Relaxed structures from a DFT study of CH2C(C)CHCHC adsorbed on Sc/Si-terminated ScSi(010) (axes c < a < b)

They can include metastable forms and reference structures, such as a clean host or a free molecule. Learned potentials proposed many of the starting structures, and made any amorphous part.

A slab (C6H4Sc32Si32), relaxed in rev-vdW-DF2 with the first 32 atoms held:
74
Lattice="10.8048 0 0 -0.896 10.7675 0 0 0 25" pbc="T T F"
Sc 0.619 0.673 6
Sc 6.022 0.673 6
Sc 3.096 3.365 6
Sc 8.499 3.365 6
Sc 0.171 6.057 6
Sc 5.574 6.057 6
Sc 2.648 8.749 6
Sc 8.051 8.749 6
Si 3.321 0.673 6.562
Si 8.723 0.673 6.562
Si 0.395 3.365 6.562
Si 5.798 3.365 6.562
Si 2.873 6.057 6.562
Si 8.275 6.057 6.562
Si -0.053 8.749 6.562
Si 5.35 8.749 6.562
Si 4.559 2.019 8.182
Si 9.961 2.019 8.182
Si 1.634 4.711 8.182
Si 7.036 4.711 8.182
Si 4.111 7.403 8.182
Si 9.514 7.403 8.182
Si 1.186 10.095 8.182
Si 6.588 10.095 8.182
Sc 1.858 2.019 8.744
Sc 7.26 2.019 8.744
Sc 4.335 4.711 8.744
Sc 9.738 4.711 8.744
Sc 1.41 7.403 8.744
Sc 6.812 7.403 8.744
Sc 3.887 10.095 8.744
Sc 9.289 10.095 8.744
Sc 4.588 2.053 10.946
Sc 4.082 7.433 10.92
Sc 1.185 10.081 10.937
Sc 6.582 10.131 10.92
Sc 9.974 2.004 10.965
Sc 1.614 4.714 11.003
Sc 7.032 4.72 10.957
Sc 9.512 7.362 11.005
Si 9.72 4.663 11.367
Si 1.892 2.007 11.52
Si 7.256 2.031 11.47
Si 4.326 4.735 11.5
Si 1.392 7.399 11.522
Si 6.782 7.436 11.492
Si 3.884 10.13 11.473
Si 9.295 10.067 11.498
Si 6.029 0.733 13.149
Si 5.471 6.118 13.102
Si 2.655 8.806 13.1
Si 8.017 8.795 13.13
Si 0.643 0.567 13.172
Si 3.201 3.378 13.185
Si 8.637 3.403 13.171
Si 0.06 5.851 13.215
Sc 3.343 0.669 13.598
Sc 8.722 0.708 13.571
Sc 0.507 3.239 13.649
Sc 5.316 8.799 13.56
Sc 5.992 3.495 13.722
Sc 2.718 6.136 13.693
Sc 8.107 6.094 13.671
Sc -0.052 8.553 13.731
C 9.758 4.59 14.336
C 0.953 6.689 14.775
C 9.065 5.164 15.478
H 7.557 3.643 15.749
C 7.685 4.74 15.697
C 0.021 6.977 15.784
C 9.521 6.411 16
H 7.148 5.259 16.503
H 0.351 7.639 16.607
H 8.934 6.841 16.818

A slab (C6H4Sc32Si32), relaxed in rev-vdW-DF2 with the first 32 atoms held:
74
Lattice="10.8048 0 0 -0.896 10.7675 0 0 0 25" pbc="T T F"
Sc 0.619 0.673 6
Sc 6.022 0.673 6
Sc 3.096 3.365 6
Sc 8.499 3.365 6
Sc 0.171 6.057 6
Sc 5.574 6.057 6
Sc 2.648 8.749 6
Sc 8.051 8.749 6
Si 3.321 0.673 6.562
Si 8.723 0.673 6.562
Si 0.395 3.365 6.562
Si 5.798 3.365 6.562
Si 2.873 6.057 6.562
Si 8.275 6.057 6.562
Si -0.053 8.749 6.562
Si 5.35 8.749 6.562
Si 4.559 2.019 8.182
Si 9.961 2.019 8.182
Si 1.634 4.711 8.182
Si 7.036 4.711 8.182
Si 4.111 7.403 8.182
Si 9.514 7.403 8.182
Si 1.186 10.095 8.182
Si 6.588 10.095 8.182
Sc 1.858 2.019 8.744
Sc 7.26 2.019 8.744
Sc 4.335 4.711 8.744
Sc 9.738 4.711 8.744
Sc 1.41 7.403 8.744
Sc 6.812 7.403 8.744
Sc 3.887 10.095 8.744
Sc 9.289 10.095 8.744
Sc 1.628 4.727 10.933
Sc 4.116 7.419 10.914
Sc 9.528 7.399 10.931
Sc 1.193 10.107 10.918
Sc 4.56 2.017 10.97
Sc 9.929 2.027 10.997
Sc 7.049 4.682 10.994
Sc 6.575 10.095 10.973
Si 7.229 1.983 11.412
Si 1.852 2.034 11.503
Si 4.331 4.729 11.509
Si 9.741 4.718 11.491
Si 1.419 7.417 11.454
Si 6.823 7.393 11.497
Si 3.882 10.098 11.476
Si 9.3 10.084 11.501
Si 0.677 0.667 13.145
Si 0.205 6.101 13.086
Si 5.552 6.119 13.133
Si 8.059 8.689 13.146
Si 2.649 8.758 13.115
Si 8.417 3.206 13.195
Si 3.052 3.376 13.166
Si 6.113 0.749 13.322
Sc 8.817 0.567 13.634
Sc 3.393 0.668 13.577
Sc 2.853 6.081 13.566
Sc -0.042 8.732 13.572
Sc 5.333 8.809 13.579
Sc 0.265 3.42 13.682
Sc 5.738 3.474 13.683
Sc 8.305 5.961 13.728
C 7.325 1.99 14.359
C 9.325 4.085 14.687
C 6.883 2.54 15.605
C 8.408 4.568 15.689
C 7.218 3.806 16.08
H 9.547 6.351 16.119
H 6.127 1.981 16.182
C 8.558 5.888 16.161
H 7.849 6.304 16.881
H 6.694 4.17 16.97

A slab (C6H4Sc32Si32), relaxed in rev-vdW-DF2 with the first 32 atoms held:
74
Lattice="10.8048 0 0 -0.896 10.7675 0 0 0 25" pbc="T T F"
Sc 0.619 0.673 6
Sc 6.022 0.673 6
Sc 3.096 3.365 6
Sc 8.499 3.365 6
Sc 0.171 6.057 6
Sc 5.574 6.057 6
Sc 2.648 8.749 6
Sc 8.051 8.749 6
Si 3.321 0.673 6.562
Si 8.723 0.673 6.562
Si 0.395 3.365 6.562
Si 5.798 3.365 6.562
Si 2.873 6.057 6.562
Si 8.275 6.057 6.562
Si -0.053 8.749 6.562
Si 5.35 8.749 6.562
Si 4.559 2.019 8.182
Si 9.961 2.019 8.182
Si 1.634 4.711 8.182
Si 7.036 4.711 8.182
Si 4.111 7.403 8.182
Si 9.514 7.403 8.182
Si 1.186 10.095 8.182
Si 6.588 10.095 8.182
Sc 1.858 2.019 8.744
Sc 7.26 2.019 8.744
Sc 4.335 4.711 8.744
Sc 9.738 4.711 8.744
Sc 1.41 7.403 8.744
Sc 6.812 7.403 8.744
Sc 3.887 10.095 8.744
Sc 9.289 10.095 8.744
Sc 9.957 2.033 10.931
Sc 1.646 4.719 10.918
Sc 7.053 4.707 10.933
Sc 9.53 7.409 10.914
Sc 4.57 1.988 10.997
Sc 4.109 7.404 10.97
Sc 1.188 10.081 10.973
Sc 6.559 10.105 10.994
Si 3.855 10.06 11.412
Si 1.846 2.028 11.5
Si 7.268 2.023 11.491
Si 4.351 4.706 11.503
Si 9.751 4.721 11.454
Si 1.414 7.397 11.477
Si 6.831 7.4 11.509
Si 9.279 10.104 11.496
Si 0.56 0.676 13.145
Si 3.085 3.422 13.144
Si 8.54 3.402 13.086
Si 0.181 6.058 13.115
Si 8.116 8.732 13.133
Si 5.871 0.579 13.195
Si 5.589 6.014 13.166
Si 2.718 8.847 13.323
Sc 3.207 0.758 13.635
Sc 0.378 3.374 13.572
Sc 8.301 6.039 13.566
Sc 2.862 6.129 13.577
Sc 0.009 8.737 13.579
Sc 8.626 0.694 13.727
Sc 5.863 3.241 13.682
Sc 5.464 8.698 13.683
C 3.855 10.158 14.36
C 6.673 1.558 14.686
C 4.441 9.764 15.606
C 7.23 0.686 15.689
H 8.912 1.971 16.118
C 5.674 10.204 16.08
C 8.534 0.946 16.161
H 3.947 8.964 16.183
H 9.007 0.275 16.881
H 6.082 9.712 16.969

A slab (C6H4Sc32Si32), relaxed in rev-vdW-DF2 with the first 32 atoms held:
74
Lattice="10.8048 0 0 -0.896 10.7675 0 0 0 25" pbc="T T F"
Sc 0.619 0.673 6
Sc 6.022 0.673 6
Sc 3.096 3.365 6
Sc 8.499 3.365 6
Sc 0.171 6.057 6
Sc 5.574 6.057 6
Sc 2.648 8.749 6
Sc 8.051 8.749 6
Si 3.321 0.673 6.562
Si 8.723 0.673 6.562
Si 0.395 3.365 6.562
Si 5.798 3.365 6.562
Si 2.873 6.057 6.562
Si 8.275 6.057 6.562
Si -0.053 8.749 6.562
Si 5.35 8.749 6.562
Si 4.559 2.019 8.182
Si 9.961 2.019 8.182
Si 1.634 4.711 8.182
Si 7.036 4.711 8.182
Si 4.111 7.403 8.182
Si 9.514 7.403 8.182
Si 1.186 10.095 8.182
Si 6.588 10.095 8.182
Sc 1.858 2.019 8.744
Sc 7.26 2.019 8.744
Sc 4.335 4.711 8.744
Sc 9.738 4.711 8.744
Sc 1.41 7.403 8.744
Sc 6.812 7.403 8.744
Sc 3.887 10.095 8.744
Sc 9.289 10.095 8.744
Sc 7.037 4.662 10.95
Sc 4.061 7.408 10.943
Sc 9.525 7.368 10.914
Sc 1.228 10.103 10.948
Sc 6.557 10.105 10.906
Sc 4.602 2.011 10.954
Sc 9.969 2.062 10.965
Sc 1.614 4.747 10.956
Si 6.738 7.336 11.409
Si 9.314 10.143 11.374
Si 1.913 2.077 11.465
Si 4.328 4.713 11.491
Si 7.288 2.007 11.552
Si 9.723 4.723 11.573
Si 1.388 7.422 11.551
Si 3.894 10.084 11.551
Si 8.047 8.735 12.724
Si 0.636 0.705 12.97
Si 5.555 6.048 13.137
Si 6.036 0.659 13.187
Si 3.095 3.37 13.179
Si 8.504 3.358 13.22
Si 0.156 6.072 13.207
Si 2.647 8.755 13.219
Sc 3.296 0.684 13.594
Sc 0.399 3.317 13.64
Sc 5.792 3.373 13.611
Sc 2.872 6.054 13.607
Sc 8.816 0.454 13.707
Sc -0.201 8.838 13.661
Sc 5.545 8.756 13.678
Sc 8.247 6.252 13.791
C 7.739 8.883 14.544
C 0.031 0.174 14.65
C 8.584 8.247 15.555
C -0.426 10.104 15.704
C 9.829 8.835 16.024
H 7.116 6.773 16.113
C 8.194 6.966 16.059
H 0.446 10.374 16.322
H 8.79 6.493 16.845
H -0.471 8.286 16.825

A slab (C6H4Sc32Si32), relaxed in rev-vdW-DF2 with the first 32 atoms held:
74
Lattice="10.8048 0 0 -0.896 10.7675 0 0 0 25" pbc="T T F"
Sc 0.619 0.673 6
Sc 6.022 0.673 6
Sc 3.096 3.365 6
Sc 8.499 3.365 6
Sc 0.171 6.057 6
Sc 5.574 6.057 6
Sc 2.648 8.749 6
Sc 8.051 8.749 6
Si 3.321 0.673 6.562
Si 8.723 0.673 6.562
Si 0.395 3.365 6.562
Si 5.798 3.365 6.562
Si 2.873 6.057 6.562
Si 8.275 6.057 6.562
Si -0.053 8.749 6.562
Si 5.35 8.749 6.562
Si 4.559 2.019 8.182
Si 9.961 2.019 8.182
Si 1.634 4.711 8.182
Si 7.036 4.711 8.182
Si 4.111 7.403 8.182
Si 9.514 7.403 8.182
Si 1.186 10.095 8.182
Si 6.588 10.095 8.182
Sc 1.858 2.019 8.744
Sc 7.26 2.019 8.744
Sc 4.335 4.711 8.744
Sc 9.738 4.711 8.744
Sc 1.41 7.403 8.744
Sc 6.812 7.403 8.744
Sc 3.887 10.095 8.744
Sc 9.289 10.095 8.744
Sc 4.549 2.065 10.944
Sc 1.628 4.666 10.947
Sc 4.146 7.392 10.914
Sc 1.173 10.124 10.907
Sc 9.972 1.974 10.954
Sc 6.997 4.725 10.956
Sc 9.47 7.389 10.963
Sc 6.636 10.095 10.95
Si 1.365 7.373 11.372
Si 3.947 10.172 11.411
Si 7.257 2.023 11.49
Si 9.683 4.647 11.464
Si 1.868 2.01 11.552
Si 4.313 4.728 11.551
Si 6.799 7.413 11.574
Si 9.303 10.066 11.552
Si 2.661 8.751 12.726
Si 0.14 6.036 12.96
Si 6.027 0.688 13.14
Si 0.633 0.657 13.188
Si 3.089 3.363 13.219
Si 8.492 3.363 13.179
Si 5.557 6.067 13.207
Si 8.058 8.741 13.22
Sc 8.714 0.676 13.611
Sc 0.381 3.389 13.594
Sc 5.799 3.363 13.607
Sc 8.326 6.055 13.642
Sc 3.327 0.474 13.68
Sc 2.766 6.193 13.66
Sc 0.172 8.669 13.706
Sc 5.154 8.754 13.791
C 2.474 9.036 14.546
C 0.604 6.669 14.645
C 3.18 8.244 15.552
C 1.477 6.301 15.699
C 2.694 6.955 16.021
C 4.428 8.733 16.055
H 4.535 9.823 16.115
H 1.278 5.41 16.317
H 3.284 6.495 16.821
H 4.947 8.171 16.837
